Relaxed structures from a DFT study of S substituting for Ni at the coincidence interface of NiAl(110) with Ta-terminated WC-type TaN(0001)

They can include metastable forms and reference structures, such as a clean host or a free molecule. Learned potentials proposed many of the starting structures, and made any amorphous part.

A periodic cell (Al78N60Ni77STa80), relaxed in r2SCAN with the first 66 atoms held:
296
Lattice="-8.5906 8.0993 0 -5.7271 -12.149 0 -0.0582 0.4346 23.472" pbc="T T T"
Ni -6.718 -8.091 0.208
Ni -8.602 -3.862 0.227
Ni -9.191 -7.837 0.317
Ni -6.102 -4.305 0.259
Ni -3.56 -4.176 0.258
Ni -12.082 -3.805 0.308
Ni -11.728 -0.152 0.332
Ni -0.564 -0.095 0.284
Ni -8.913 0.208 0.302
Ni -9.167 4.173 0.252
Ni -5.968 4.305 0.345
Al -4.942 -9.923 0.364
Al -4.818 -6.424 0.356
Al -10.448 -5.653 0.384
Al -2.179 -2.166 0.442
Al -10.343 -2.115 0.378
Al -7.555 -1.764 0.414
Al -1.997 1.885 0.4
Al -10.459 2.085 0.374
Al -7.443 2.376 0.408
Al -7.668 6.096 0.378
Al -4.993 -2.033 0.492
Ni -3.462 -0.178 0.512
Ni -6.156 0.343 0.475
Al -4.598 2.141 0.517
Al -7.687 -6.005 0.758
N -4.347 -6.405 20.047
N -5.057 -9.253 20.054
N -7.192 -7.238 20.104
N -9.377 -5.212 20.108
N -6.496 -4.389 20.088
N -3.619 -3.574 20.053
N -11.529 -3.186 20.069
N -8.662 -2.391 20.101
N -5.774 -1.571 20.094
N -2.891 -0.736 20.09
N -10.801 -0.348 20.075
N -7.946 0.446 20.101
N -5.075 1.257 20.11
N -2.199 2.089 20.079
N -10.095 2.502 20.054
N -7.24 3.281 20.074
N -4.354 4.089 20.077
N -9.35 5.323 20.077
N -6.504 6.116 20.08
N -8.64 8.171 20.066
Ta -6.258 -10.439 21.516
Ta -8.389 -8.433 21.543
Ta -5.473 -7.631 21.539
Ta -10.57 -6.49 21.504
Ta -4.807 -4.744 21.475
Ta -12.706 -4.4 21.525
Ta -6.971 -2.798 21.55
Ta -4.045 -1.955 21.532
Ta -12.017 -1.556 21.528
Ta -1.183 -1.141 21.531
Ta -9.159 -0.771 21.541
Ta -11.3 1.288 21.519
Ta -8.502 2.066 21.524
Ta -5.632 2.887 21.543
Ta -10.563 4.123 21.522
Ta -7.689 4.861 21.549
Ta -7.681 -5.612 21.599
Ta -9.924 -3.611 21.555
Ta -6.274 0.002 21.598
Ta -3.388 0.92 21.597
Ni -3.376 -6.096 2.341
Ni -11.922 -1.968 2.342
Ni -6.294 -10.103 2.406
Al -4.808 -8.111 2.396
Ni -11.876 -5.936 2.373
Al -13.4 -3.983 2.356
Al -4.804 -4.042 2.408
Al -1.962 -4.032 2.367
Al -10.435 -3.915 2.4
Ni -8.957 -1.92 2.43
Al -1.948 -0.003 2.423
Al -10.43 0.059 2.372
Al -7.598 0.14 2.445
Ni -9.012 2.131 2.368
Al -7.594 4.187 2.366
Al -4.741 4.162 2.446
Ni -9.115 6.123 2.378
Al -7.685 -8.061 2.474
Ni -6.158 -6.063 2.535
Al -7.577 -3.956 2.465
Ni -3.453 -2.003 2.507
Ni -6.219 -1.916 2.542
Al -4.795 0.08 2.513
Ni -3.325 2.064 2.521
Ni -6.138 2.153 2.482
Ni -9.124 -5.98 2.575
Ni -3.358 -3.952 4.41
Ni -11.925 -3.941 4.372
Al -1.907 -1.959 4.44
Al -13.36 -1.947 4.397
Al -10.471 -1.941 4.415
Ni -11.9 0.065 4.389
Ni -9.036 0.092 4.449
Ni -0.48 0.055 4.408
Al -10.481 2.106 4.377
Al -7.616 2.125 4.448
Ni -9.048 4.139 4.351
Ni -6.178 4.127 4.424
Al -7.617 6.161 4.399
Al -7.631 -10.051 4.481
Ni -9.081 -8.01 4.512
Ni -6.206 -8.02 4.467
Al -10.523 -5.975 4.513
Al -7.64 -5.998 4.515
Al -4.74 -6.013 4.457
Ni -9.048 -3.974 4.476
Ni -6.202 -4.003 4.485
Al -7.63 -1.947 4.522
Al -4.801 -1.946 4.531
Ni -6.206 0.098 4.527
Ni -3.347 0.059 4.502
Al -4.76 2.107 4.518
Ni -6.179 -9.993 6.437
Al -4.722 -7.99 6.445
Ni -3.299 -5.94 6.398
Al -13.361 -3.943 6.397
Ni -11.91 -1.924 6.431
Al -10.483 0.093 6.428
Al -1.891 0.108 6.449
Ni -9.048 2.124 6.428
Al -7.587 4.135 6.413
Al -10.462 4.155 6.393
Ni -9.025 6.153 6.447
Al -7.627 -7.991 6.513
Ni -11.943 -5.953 6.499
Ni -6.192 -5.992 6.505
Al -10.497 -3.965 6.47
Al -7.632 -3.96 6.538
Al -4.783 -3.944 6.463
Ni -9.074 -1.934 6.519
Ni -3.315 -1.93 6.489
Al -7.637 0.078 6.522
Al -4.757 0.089 6.547
Ni -6.194 2.085 6.523
Ni -3.325 2.127 6.513
Al -4.775 4.14 6.525
Ni -9.074 -5.987 6.563
Ni -6.208 -1.924 6.568
Al -4.717 -5.946 8.446
Ni -12.015 -3.971 8.42
Ni -3.33 -3.952 8.364
Al -13.338 -1.883 8.44
Ni -0.465 0.189 8.395
Al -10.46 2.115 8.418
Ni -8.977 4.145 8.367
Al -7.591 -9.937 8.519
Ni -6.121 -7.928 8.491
Al -10.509 -2.011 8.5
Al -1.832 -1.831 8.455
Ni -9.121 0.021 8.517
Ni -11.836 0.111 8.475
Ni -3.242 0.165 8.527
Al -7.656 2.047 8.507
Ni -6.214 4.073 8.526
Al -7.641 6.152 8.52
Ni -9.038 -7.969 8.572
Al -10.553 -6.024 8.554
Al -7.602 -5.932 8.573
Ni -9.094 -3.994 8.562
Ni -6.14 -3.914 8.572
Al -7.648 -1.972 8.584
Al -4.692 -1.878 8.558
Ni -6.211 0.071 8.592
Al -4.728 2.113 8.569
Al -1.897 -3.766 10.136
Al -13.56 -3.969 10.426
Ni -11.981 -2.182 10.449
Ni -6.123 -9.759 10.485
Al -4.563 -7.981 10.476
Ni -3.413 -5.854 10.468
Al -10.735 -4.156 10.473
Al -4.654 -3.662 10.542
Al -10.54 -0.166 10.544
Al -1.824 0.31 10.542
Al -7.582 3.862 10.502
Al -7.46 -7.74 10.553
Ni -5.927 -5.86 10.571
Al -7.617 -4.045 10.579
Ni -6.268 -1.813 10.636
Al -4.656 -0.01 10.566
Al -7.772 0.094 10.554
Ni -6.123 1.926 10.582
Ni -3.23 2.255 10.646
Al -4.742 4.144 10.567
Ni -9.193 -5.93 10.7
Ni -9.11 -2.132 10.668
Ni -2.918 -1.751 10.725
Ni -8.927 5.936 10.729
Ni -6.391 6.029 10.689
S -10.001 2.41 11.26
Ta -6.29 -10.523 12.842
Ta -12.007 -1.528 12.836
Ta -8.507 -8.467 12.907
Ta -5.655 -7.653 12.893
Ta -10.564 -6.412 12.899
Ta -7.691 -5.668 12.884
Ta -4.886 -4.881 12.914
Ta -12.648 -4.397 12.881
Ta -9.786 -3.569 12.894
Ta -6.994 -2.771 12.904
Ta -4.203 -1.993 12.869
Ta -1.252 -1.164 12.89
Ta -9.134 -0.739 12.928
Ta -6.284 0.06 12.893
Ta -3.428 0.845 12.895
Ta -11.311 1.254 12.933
Ta -8.33 2.081 12.899
Ta -5.567 2.897 12.891
Ta -10.58 4.162 12.874
Ta -7.674 4.974 12.94
N -5.089 -9.277 14.329
N -9.356 -5.21 14.349
N -3.664 -3.59 14.33
N -11.496 -3.168 14.335
N -2.942 -0.767 14.335
N -2.229 2.065 14.34
N -10.081 2.486 14.345
N -9.372 5.326 14.347
N -8.65 8.147 14.338
N -7.25 -7.252 14.364
N -4.376 -6.446 14.366
N -6.519 -4.411 14.352
N -8.65 -2.362 14.362
N -5.807 -1.564 14.357
N -10.803 -0.35 14.362
N -7.929 0.462 14.368
N -5.074 1.268 14.353
N -7.22 3.304 14.368
N -4.375 4.112 14.369
N -6.49 6.139 14.363
Ta -6.27 -10.479 15.755
Ta -8.422 -8.456 15.779
Ta -5.559 -7.65 15.769
Ta -10.561 -6.42 15.783
Ta -7.704 -5.616 15.781
Ta -4.84 -4.808 15.77
Ta -12.708 -4.392 15.764
Ta -9.845 -3.585 15.774
Ta -6.985 -2.781 15.783
Ta -4.124 -1.971 15.767
Ta -11.997 -1.566 15.757
Ta -1.261 -1.158 15.767
Ta -9.132 -0.749 15.787
Ta -6.268 0.057 15.783
Ta -3.407 0.86 15.776
Ta -11.282 1.272 15.779
Ta -8.417 2.085 15.78
Ta -5.553 2.889 15.783
Ta -10.567 4.107 15.761
Ta -7.701 4.918 15.784
N -5.073 -9.262 17.202
N -7.224 -7.234 17.222
N -4.361 -6.426 17.207
N -9.364 -5.21 17.224
N -6.511 -4.403 17.22
N -3.641 -3.585 17.204
N -11.514 -3.184 17.209
N -8.652 -2.376 17.225
N -5.789 -1.564 17.223
N -2.925 -0.752 17.215
N -10.801 -0.352 17.214
N -7.934 0.458 17.226
N -5.072 1.266 17.227
N -2.21 2.076 17.215
N -10.085 2.488 17.207
N -7.221 3.291 17.223
N -4.36 4.098 17.223
N -9.369 5.323 17.211
N -6.504 6.132 17.216
N -8.65 8.156 17.203
Ta -6.262 -10.468 18.645
Ta -4.834 -4.797 18.64
Ta -12.707 -4.4 18.649
Ta -11.992 -1.563 18.647
Ta -11.277 1.275 18.647
Ta -10.558 4.115 18.642
Ta -8.411 -8.449 18.664
Ta -5.549 -7.632 18.65
Ta -10.56 -6.429 18.659
Ta -7.697 -5.615 18.683
Ta -9.845 -3.593 18.666
Ta -6.984 -2.779 18.67
Ta -4.113 -1.958 18.658
Ta -1.249 -1.151 18.654
Ta -9.13 -0.76 18.667
Ta -6.263 0.051 18.68
Ta -3.399 0.868 18.674
Ta -8.415 2.075 18.659
Ta -5.551 2.879 18.669
Ta -7.697 4.915 18.659

A periodic cell (Al78N60Ni77STa80), relaxed in r2SCAN with the first 66 atoms held:
296
Lattice="-8.5906 8.0993 0 -5.7271 -12.149 0 -0.0582 0.4346 23.472" pbc="T T T"
Ni -6.718 -8.091 0.208
Ni -8.602 -3.862 0.227
Ni -9.191 -7.837 0.317
Ni -6.102 -4.305 0.259
Ni -3.56 -4.176 0.258
Ni -12.082 -3.805 0.308
Ni -11.728 -0.152 0.332
Ni -0.564 -0.095 0.284
Ni -8.913 0.208 0.302
Ni -9.167 4.173 0.252
Ni -5.968 4.305 0.345
Al -4.942 -9.923 0.364
Al -4.818 -6.424 0.356
Al -10.448 -5.653 0.384
Al -2.179 -2.166 0.442
Al -10.343 -2.115 0.378
Al -7.555 -1.764 0.414
Al -1.997 1.885 0.4
Al -10.459 2.085 0.374
Al -7.443 2.376 0.408
Al -7.668 6.096 0.378
Al -4.993 -2.033 0.492
Ni -3.462 -0.178 0.512
Ni -6.156 0.343 0.475
Al -4.598 2.141 0.517
Al -7.687 -6.005 0.758
N -4.347 -6.405 20.047
N -5.057 -9.253 20.054
N -7.192 -7.238 20.104
N -9.377 -5.212 20.108
N -6.496 -4.389 20.088
N -3.619 -3.574 20.053
N -11.529 -3.186 20.069
N -8.662 -2.391 20.101
N -5.774 -1.571 20.094
N -2.891 -0.736 20.09
N -10.801 -0.348 20.075
N -7.946 0.446 20.101
N -5.075 1.257 20.11
N -2.199 2.089 20.079
N -10.095 2.502 20.054
N -7.24 3.281 20.074
N -4.354 4.089 20.077
N -9.35 5.323 20.077
N -6.504 6.116 20.08
N -8.64 8.171 20.066
Ta -6.258 -10.439 21.516
Ta -8.389 -8.433 21.543
Ta -5.473 -7.631 21.539
Ta -10.57 -6.49 21.504
Ta -4.807 -4.744 21.475
Ta -12.706 -4.4 21.525
Ta -6.971 -2.798 21.55
Ta -4.045 -1.955 21.532
Ta -12.017 -1.556 21.528
Ta -1.183 -1.141 21.531
Ta -9.159 -0.771 21.541
Ta -11.3 1.288 21.519
Ta -8.502 2.066 21.524
Ta -5.632 2.887 21.543
Ta -10.563 4.123 21.522
Ta -7.689 4.861 21.549
Ta -7.681 -5.612 21.599
Ta -9.924 -3.611 21.555
Ta -6.274 0.002 21.598
Ta -3.388 0.92 21.597
Ni -3.378 -6.102 2.339
Ni -11.929 -1.973 2.335
Ni -6.305 -10.116 2.407
Al -4.821 -8.12 2.379
Ni -11.892 -5.944 2.372
Al -4.812 -4.053 2.41
Al -13.41 -3.995 2.356
Al -1.968 -4.043 2.371
Al -10.453 -3.925 2.395
Ni -8.966 -1.933 2.428
Al -1.957 -0.016 2.432
Al -10.43 0.052 2.362
Al -7.605 0.124 2.449
Ni -9.015 2.117 2.37
Al -7.608 4.176 2.377
Ni -9.125 6.107 2.377
Al -7.713 -8.08 2.458
Ni -6.167 -6.077 2.525
Al -7.594 -3.972 2.467
Ni -3.46 -2.011 2.51
Ni -6.23 -1.942 2.542
Al -4.811 0.061 2.52
Ni -3.346 2.037 2.53
Ni -6.157 2.136 2.495
Al -4.765 4.142 2.451
Ni -9.151 -5.994 2.565
Ni -11.907 0.04 4.349
Ni -6.231 -8.046 4.422
Al -4.751 -6.03 4.442
Ni -11.941 -3.962 4.379
Ni -3.365 -3.978 4.42
Al -13.373 -1.971 4.381
Al -10.491 -1.966 4.402
Al -1.919 -1.979 4.45
Ni -0.485 0.04 4.42
Ni -9.059 0.064 4.448
Al -10.501 2.088 4.387
Ni -9.07 4.116 4.37
Ni -6.206 4.087 4.448
Al -7.635 6.134 4.406
Al -7.649 -10.079 4.483
Ni -9.114 -8.034 4.502
Al -10.552 -6.008 4.507
Al -7.667 -6.024 4.49
Ni -9.08 -4.001 4.473
Ni -6.229 -4.03 4.488
Al -7.654 -1.971 4.52
Al -4.82 -1.968 4.533
Ni -3.366 0.038 4.517
Ni -6.236 0.07 4.544
Al -7.648 2.098 4.47
Al -4.784 2.075 4.534
Ni -6.173 -10.037 6.433
Al -4.751 -8.025 6.36
Ni -3.346 -5.981 6.433
Al -13.349 -3.99 6.416
Ni -11.932 -1.972 6.408
Al -10.515 0.066 6.413
Al -10.497 4.125 6.42
Al -7.63 4.089 6.447
Al -7.654 -8.037 6.463
Ni -11.961 -6.022 6.5
Ni -9.102 -6.033 6.535
Ni -6.227 -6.013 6.464
Al -10.532 -4.011 6.477
Al -7.679 -3.986 6.533
Al -4.822 -3.951 6.45
Ni -9.127 -1.975 6.497
Ni -3.336 -1.95 6.492
Al -7.689 0.052 6.54
Al -1.897 0.071 6.459
Ni -9.102 2.093 6.461
Ni -3.335 2.087 6.528
Al -4.808 4.08 6.543
Ni -9.04 6.153 6.466
Ni -6.26 -1.939 6.57
Al -4.784 0.06 6.561
Ni -6.23 2.044 6.553
Ni -6.133 -7.977 8.349
Ni -11.966 0.067 8.349
Al -4.795 -5.866 8.421
Ni -3.412 -3.908 8.376
Ni -0.444 0.094 8.407
Ni -9.045 4.051 8.401
Al -7.546 -10.023 8.52
Ni -9.003 -8.067 8.543
Al -10.548 -6.145 8.532
Al -7.623 -5.972 8.539
Ni -11.989 -4.056 8.491
Al -13.333 -1.967 8.474
Al -10.572 -2.022 8.517
Al -4.755 -1.879 8.548
Al -1.846 -1.934 8.481
Ni -9.216 0.027 8.531
Ni -3.233 0.099 8.535
Al -7.72 2.002 8.526
Al -10.586 2.071 8.469
Al -7.654 6.025 8.514
Ni -9.182 -4.04 8.558
Ni -6.223 -3.888 8.556
Al -7.735 -1.957 8.569
Ni -6.258 0.059 8.608
Al -4.73 2.053 8.572
Ni -6.271 3.975 8.617
Al -4.691 -7.649 10.242
Al -10.574 4.106 10.188
Al -13.537 -4.25 10.4
Al -7.404 -7.961 10.474
Al -10.668 -0.157 10.531
Al -1.824 0.225 10.514
Ni -6.117 -5.799 10.596
Al -10.679 -4.545 10.577
Al -7.726 -3.99 10.56
Al -4.812 -3.591 10.571
Ni -9.146 -2.074 10.647
Ni -6.433 -1.744 10.64
Al -4.651 -0.104 10.57
Al -7.862 0.244 10.584
Ni -6.013 1.88 10.621
Ni -3.225 2.179 10.628
Al -7.746 3.643 10.606
Al -4.707 4.115 10.565
Ni -8.899 -6.105 10.663
Ni -3.545 -5.7 10.675
Ni -11.732 -2.539 10.653
Ni -2.933 -1.867 10.684
Ni -9.032 5.773 10.697
Ni -6.526 5.801 10.721
Ni -9.666 2.009 10.77
S -5.029 -9.641 11.227
Ta -10.549 4.107 12.827
Ta -6.351 -10.553 12.911
Ta -8.51 -8.435 12.883
Ta -5.579 -7.665 12.866
Ta -10.539 -6.411 12.889
Ta -7.666 -5.66 12.884
Ta -4.828 -4.871 12.927
Ta -12.638 -4.395 12.901
Ta -9.789 -3.54 12.887
Ta -6.978 -2.781 12.9
Ta -4.186 -1.984 12.869
Ta -1.238 -1.184 12.865
Ta -9.11 -0.72 12.9
Ta -6.284 0.066 12.895
Ta -3.439 0.859 12.874
Ta -11.237 1.287 12.889
Ta -8.334 2.082 12.896
Ta -5.575 2.921 12.898
Ta -7.672 4.966 12.946
Ta -11.938 -1.534 12.961
N -7.219 -7.249 14.344
N -9.34 -5.2 14.341
N -3.648 -3.592 14.32
N -2.937 -0.77 14.323
N -5.073 1.277 14.349
N -2.234 2.074 14.343
N -10.053 2.482 14.327
N -9.361 5.332 14.336
N -8.64 8.153 14.349
N -5.069 -9.274 14.355
N -4.349 -6.444 14.352
N -6.497 -4.411 14.352
N -11.478 -3.171 14.361
N -8.633 -2.358 14.359
N -5.798 -1.567 14.356
N -10.772 -0.335 14.378
N -7.913 0.463 14.373
N -7.208 3.315 14.379
N -4.364 4.125 14.367
N -6.475 6.145 14.361
Ta -10.555 4.109 15.743
Ta -6.265 -10.476 15.773
Ta -8.41 -8.45 15.772
Ta -5.546 -7.647 15.766
Ta -10.549 -6.413 15.78
Ta -7.69 -5.614 15.776
Ta -4.827 -4.807 15.769
Ta -12.699 -4.39 15.773
Ta -9.829 -3.583 15.777
Ta -6.973 -2.78 15.781
Ta -4.114 -1.97 15.761
Ta -11.982 -1.56 15.79
Ta -1.255 -1.156 15.761
Ta -9.115 -0.748 15.786
Ta -6.258 0.059 15.783
Ta -3.403 0.863 15.771
Ta -11.266 1.274 15.769
Ta -8.404 2.089 15.778
Ta -5.544 2.897 15.783
Ta -7.692 4.925 15.786
N -5.069 -9.256 17.21
N -7.216 -7.233 17.218
N -4.351 -6.426 17.204
N -9.355 -5.208 17.223
N -6.503 -4.402 17.219
N -3.63 -3.583 17.199
N -11.504 -3.186 17.22
N -8.642 -2.374 17.226
N -5.78 -1.563 17.222
N -2.919 -0.75 17.211
N -10.788 -0.346 17.22
N -7.925 0.46 17.226
N -5.065 1.268 17.226
N -2.207 2.08 17.215
N -10.077 2.492 17.202
N -7.214 3.295 17.224
N -4.351 4.102 17.22
N -9.366 5.325 17.205
N -6.496 6.134 17.218
N -8.645 8.157 17.208
Ta -6.261 -10.467 18.649
Ta -4.828 -4.796 18.638
Ta -11.272 1.278 18.645
Ta -10.554 4.116 18.638
Ta -8.408 -8.447 18.662
Ta -5.545 -7.63 18.65
Ta -10.555 -6.428 18.658
Ta -7.692 -5.614 18.681
Ta -12.703 -4.4 18.653
Ta -9.84 -3.593 18.668
Ta -6.979 -2.778 18.669
Ta -4.109 -1.958 18.656
Ta -11.987 -1.561 18.655
Ta -1.247 -1.15 18.653
Ta -9.124 -0.758 18.667
Ta -6.259 0.052 18.679
Ta -3.396 0.869 18.673
Ta -8.411 2.077 18.658
Ta -5.547 2.881 18.668
Ta -7.694 4.916 18.658

A periodic cell (Al78N60Ni77STa80), relaxed in r2SCAN with the first 66 atoms held:
296
Lattice="-8.5906 8.0993 0 -5.7271 -12.149 0 -0.0582 0.4346 23.472" pbc="T T T"
Ni -6.718 -8.091 0.208
Ni -8.602 -3.862 0.227
Ni -9.191 -7.837 0.317
Ni -6.102 -4.305 0.259
Ni -3.56 -4.176 0.258
Ni -12.082 -3.805 0.308
Ni -11.728 -0.152 0.332
Ni -0.564 -0.095 0.284
Ni -8.913 0.208 0.302
Ni -9.167 4.173 0.252
Ni -5.968 4.305 0.345
Al -4.942 -9.923 0.364
Al -4.818 -6.424 0.356
Al -10.448 -5.653 0.384
Al -2.179 -2.166 0.442
Al -10.343 -2.115 0.378
Al -7.555 -1.764 0.414
Al -1.997 1.885 0.4
Al -10.459 2.085 0.374
Al -7.443 2.376 0.408
Al -7.668 6.096 0.378
Al -4.993 -2.033 0.492
Ni -3.462 -0.178 0.512
Ni -6.156 0.343 0.475
Al -4.598 2.141 0.517
Al -7.687 -6.005 0.758
N -4.347 -6.405 20.047
N -5.057 -9.253 20.054
N -7.192 -7.238 20.104
N -9.377 -5.212 20.108
N -6.496 -4.389 20.088
N -3.619 -3.574 20.053
N -11.529 -3.186 20.069
N -8.662 -2.391 20.101
N -5.774 -1.571 20.094
N -2.891 -0.736 20.09
N -10.801 -0.348 20.075
N -7.946 0.446 20.101
N -5.075 1.257 20.11
N -2.199 2.089 20.079
N -10.095 2.502 20.054
N -7.24 3.281 20.074
N -4.354 4.089 20.077
N -9.35 5.323 20.077
N -6.504 6.116 20.08
N -8.64 8.171 20.066
Ta -6.258 -10.439 21.516
Ta -8.389 -8.433 21.543
Ta -5.473 -7.631 21.539
Ta -10.57 -6.49 21.504
Ta -4.807 -4.744 21.475
Ta -12.706 -4.4 21.525
Ta -6.971 -2.798 21.55
Ta -4.045 -1.955 21.532
Ta -12.017 -1.556 21.528
Ta -1.183 -1.141 21.531
Ta -9.159 -0.771 21.541
Ta -11.3 1.288 21.519
Ta -8.502 2.066 21.524
Ta -5.632 2.887 21.543
Ta -10.563 4.123 21.522
Ta -7.689 4.861 21.549
Ta -7.681 -5.612 21.599
Ta -9.924 -3.611 21.555
Ta -6.274 0.002 21.598
Ta -3.388 0.92 21.597
Ni -3.362 -6.106 2.341
Ni -11.915 -1.975 2.337
Ni -6.286 -10.118 2.408
Al -4.796 -8.122 2.391
Ni -11.872 -5.947 2.372
Al -4.787 -4.052 2.407
Al -13.396 -3.996 2.355
Al -1.952 -4.044 2.373
Al -10.428 -3.927 2.388
Ni -8.948 -1.937 2.428
Al -10.419 0.048 2.368
Al -1.943 -0.014 2.428
Ni -9.008 2.117 2.374
Al -7.593 4.175 2.377
Ni -9.113 6.109 2.38
Al -7.677 -8.075 2.467
Ni -6.14 -6.072 2.521
Al -7.562 -3.967 2.455
Ni -3.443 -2.012 2.51
Ni -6.206 -1.928 2.538
Al -7.59 0.129 2.451
Al -4.79 0.071 2.522
Ni -6.138 2.141 2.494
Ni -3.32 2.05 2.525
Al -4.739 4.146 2.45
Ni -9.119 -5.994 2.573
Ni -6.186 -8.047 4.445
Ni -11.911 -3.968 4.358
Ni -3.34 -3.976 4.426
Al -13.346 -1.978 4.392
Al -10.459 -1.971 4.407
Al -1.9 -1.983 4.447
Ni -11.881 0.028 4.38
Ni -0.465 0.032 4.417
Ni -9.032 0.062 4.446
Al -10.477 2.082 4.393
Ni -9.049 4.114 4.377
Ni -6.169 4.095 4.444
Al -7.604 6.131 4.396
Al -7.611 -10.08 4.488
Ni -9.06 -8.036 4.504
Al -10.51 -6.008 4.503
Al -7.609 -6.027 4.497
Al -4.718 -6.042 4.452
Ni -9.031 -3.999 4.451
Ni -6.179 -4.025 4.467
Al -7.613 -1.967 4.512
Al -4.79 -1.964 4.534
Ni -3.332 0.037 4.516
Ni -6.199 0.086 4.549
Al -7.621 2.099 4.467
Al -4.743 2.08 4.529
Al -4.704 -8.045 6.417
Ni -3.306 -5.982 6.434
Al -13.328 -4 6.398
Al -10.467 -4.017 6.442
Ni -11.889 -2.004 6.432
Al -10.473 0.054 6.428
Al -10.457 4.118 6.441
Al -7.584 4.084 6.434
Ni -9.007 6.122 6.425
Ni -6.14 -10.055 6.453
Al -7.588 -8.046 6.5
Ni -11.912 -6.023 6.492
Ni -9.03 -6.04 6.516
Ni -6.155 -6.039 6.499
Al -7.605 -4.001 6.503
Al -4.778 -3.977 6.455
Ni -9.055 -1.988 6.487
Ni -3.311 -1.97 6.5
Al -7.642 0.046 6.532
Al -1.861 0.057 6.468
Ni -6.177 2.042 6.546
Ni -9.068 2.098 6.47
Ni -3.282 2.083 6.528
Al -4.75 4.079 6.522
Ni -6.206 -1.953 6.565
Al -4.738 0.053 6.564
Ni -11.935 -4.021 8.411
Ni -3.386 -3.94 8.393
Ni -0.405 0.032 8.425
Ni -11.867 0.058 8.418
Ni -8.927 4.097 8.433
Al -7.52 -10.028 8.527
Ni -8.998 -8.056 8.548
Ni -6.06 -8.011 8.461
Al -10.476 -6.11 8.494
Al -7.561 -5.994 8.537
Al -4.719 -5.971 8.491
Ni -9.044 -4.031 8.496
Ni -6.15 -3.939 8.543
Al -13.273 -1.959 8.467
Al -10.477 -2.032 8.492
Al -1.808 -1.957 8.466
Ni -9.145 0.02 8.523
Ni -3.184 0.07 8.544
Al -7.67 1.997 8.506
Al -10.519 2.079 8.47
Ni -6.192 3.934 8.55
Al -7.569 6.077 8.489
Al -7.65 -1.965 8.572
Al -4.717 -1.891 8.561
Ni -6.217 0.065 8.617
Al -4.662 2.032 8.569
Al -10.507 4.106 10.189
Al -10.567 -4.277 10.403
Al -13.532 -3.878 10.427
Ni -6.037 -9.782 10.503
Al -4.55 -7.96 10.469
Al -7.398 -7.85 10.525
Ni -11.815 -2.331 10.538
Al -10.575 -0.168 10.544
Al -4.654 4.095 10.545
Ni -8.97 -6.031 10.628
Ni -6.029 -5.849 10.58
Ni -3.497 -5.765 10.626
Al -7.623 -4.005 10.555
Al -4.738 -3.63 10.563
Al -4.626 -0.078 10.574
Al -7.814 0.238 10.589
Al -1.8 0.213 10.556
Ni -5.982 1.926 10.6
Al -7.746 3.609 10.591
Ni -8.982 5.881 10.61
Ni -9.085 -2.095 10.653
Ni -2.926 -1.877 10.676
Ni -6.36 -1.752 10.654
Ni -3.134 2.204 10.658
Ni -9.644 1.993 10.788
S -6.759 6.119 11.203
Ta -6.316 -10.523 12.845
Ta -12.028 -1.483 12.841
Ta -10.575 4.112 12.827
Ta -8.507 -8.442 12.905
Ta -5.643 -7.64 12.893
Ta -10.575 -6.392 12.865
Ta -7.697 -5.657 12.879
Ta -4.873 -4.867 12.922
Ta -12.705 -4.335 12.942
Ta -9.814 -3.539 12.867
Ta -7.001 -2.769 12.903
Ta -4.205 -1.99 12.864
Ta -1.28 -1.199 12.911
Ta -9.131 -0.713 12.904
Ta -6.282 0.072 12.897
Ta -3.439 0.863 12.888
Ta -11.276 1.28 12.875
Ta -8.352 2.078 12.901
Ta -5.592 2.925 12.903
Ta -7.754 4.926 13.009
N -5.105 -9.264 14.331
N -9.37 -5.199 14.327
N -3.671 -3.593 14.317
N -11.507 -3.151 14.334
N -8.659 -2.355 14.35
N -2.95 -0.765 14.33
N -10.812 -0.34 14.345
N -2.24 2.078 14.338
N -10.079 2.477 14.324
N -7.256 -7.242 14.361
N -4.374 -6.436 14.352
N -6.523 -4.406 14.351
N -5.812 -1.562 14.355
N -7.931 0.466 14.373
N -5.082 1.284 14.351
N -7.224 3.308 14.4
N -4.383 4.131 14.359
N -9.396 5.325 14.376
N -6.511 6.15 14.375
N -8.668 8.153 14.357
Ta -6.279 -10.47 15.761
Ta -8.429 -8.445 15.777
Ta -5.565 -7.642 15.766
Ta -10.571 -6.409 15.774
Ta -7.712 -5.609 15.776
Ta -4.847 -4.804 15.768
Ta -12.717 -4.384 15.783
Ta -9.852 -3.578 15.764
Ta -6.992 -2.777 15.779
Ta -4.13 -1.969 15.763
Ta -12.003 -1.556 15.756
Ta -1.271 -1.153 15.777
Ta -9.137 -0.748 15.778
Ta -6.273 0.061 15.783
Ta -3.414 0.868 15.774
Ta -11.286 1.274 15.76
Ta -8.422 2.086 15.784
Ta -5.559 2.899 15.788
Ta -10.576 4.105 15.752
Ta -7.709 4.925 15.81
N -5.078 -9.255 17.203
N -7.229 -7.228 17.22
N -4.363 -6.424 17.202
N -9.371 -5.204 17.219
N -6.517 -4.399 17.219
N -3.644 -3.582 17.201
N -11.516 -3.177 17.211
N -8.658 -2.373 17.22
N -5.793 -1.562 17.221
N -2.931 -0.748 17.216
N -10.804 -0.347 17.208
N -7.938 0.458 17.225
N -5.076 1.27 17.227
N -2.217 2.082 17.214
N -10.091 2.49 17.204
N -7.224 3.292 17.231
N -4.363 4.106 17.221
N -9.38 5.325 17.217
N -6.505 6.136 17.222
N -8.658 8.162 17.212
Ta -6.266 -10.464 18.647
Ta -5.551 -7.629 18.649
Ta -4.836 -4.795 18.638
Ta -11.994 -1.559 18.646
Ta -11.279 1.277 18.642
Ta -10.561 4.115 18.641
Ta -8.414 -8.446 18.663
Ta -10.561 -6.426 18.658
Ta -7.699 -5.612 18.681
Ta -12.709 -4.396 18.654
Ta -9.847 -3.59 18.664
Ta -6.987 -2.777 18.668
Ta -4.116 -1.957 18.657
Ta -1.253 -1.149 18.659
Ta -9.132 -0.758 18.664
Ta -6.266 0.052 18.679
Ta -3.402 0.87 18.674
Ta -8.418 2.076 18.659
Ta -5.552 2.881 18.671
Ta -7.7 4.916 18.665
